Relaxed point defects in ZrTiN2 (R-3m)

Each is one defect in a periodic cell, named by the atoms that it adds and removes. Nearby atoms may have rearranged, and its site needn't be the most stable one. Unless it was free, the lattice is the bulk crystal's, which may come from another functional.

One N vacancy (N29Ti15Zr15), relaxed in r2SCAN:
59
Lattice="4.6939 -6.3235 -5.0871 3.1293 -7.2268 5.0871 -7.8232 -0.9034 -5.0871" pbc="T T T"
Zr -3.131 -7.231 -10.128
Ti -1.489 -8.175 -7.68
Ti -3.125 -5.331 -7.678
N -1.558 -9.944 -6.442
N 0.011 -7.229 -6.447
N -4.699 -4.507 -6.447
Zr -0.02 -9.022 -5.081
Zr -4.697 -6.32 -5.069
Zr -1.552 -6.32 -5.08
Zr 1.562 -6.319 -5.089
Zr -3.132 -3.64 -5.086
N 1.553 -13.555 -3.709
N -0.002 -10.827 -3.733
N 3.131 -10.842 -3.738
N -1.561 -8.136 -3.709
N 1.551 -8.139 -3.734
N 4.696 -8.123 -3.71
N -3.127 -5.411 -3.71
N -0.006 -5.419 -3.728
N 3.132 -5.42 -3.719
N -4.679 -2.719 -3.738
N -1.57 -2.703 -3.737
Ti -1.573 -9.947 -2.554
Ti 3.046 -7.268 -2.588
Ti -3.135 -7.226 -2.584
Ti -0.01 -7.206 -2.551
Ti -4.699 -4.512 -2.553
Ti -1.564 -4.539 -2.553
Ti 3.101 -12.658 -2.538
Ti 1.58 -9.948 -2.538
Ti 4.684 -9.899 -2.536
Ti 1.6 -4.539 -2.522
Ti -3.142 -1.798 -2.544
N 1.565 -11.736 -1.358
N 4.69 -11.743 -1.368
N 3.133 -9.043 -1.359
N -4.69 -6.336 -1.351
N -1.566 -6.322 -1.351
N 1.551 -6.322 -1.358
N -0.002 -3.619 -1.36
N -1.559 -0.899 -1.351
N -3.135 -9.023 -1.35
N 0.003 -9.036 -1.342
N -3.128 -3.61 -1.348
Zr 3.127 -10.842 -0.002
Zr 6.25 -10.842 0
Zr -1.571 -8.123 0.009
Zr 1.595 -8.119 -0.015
Zr 4.692 -8.138 0.017
Zr -3.133 -5.429 0.001
Zr 0.012 -5.421 0.01
Zr -1.556 -2.7 0.001
Zr 1.561 -2.715 0.003
N 0.01 -7.234 1.349
N 4.69 -9.931 1.358
N 3.119 -7.236 1.372
N 1.571 -4.52 1.366
Ti 3.136 -9.018 2.539
Ti 1.581 -6.337 2.535
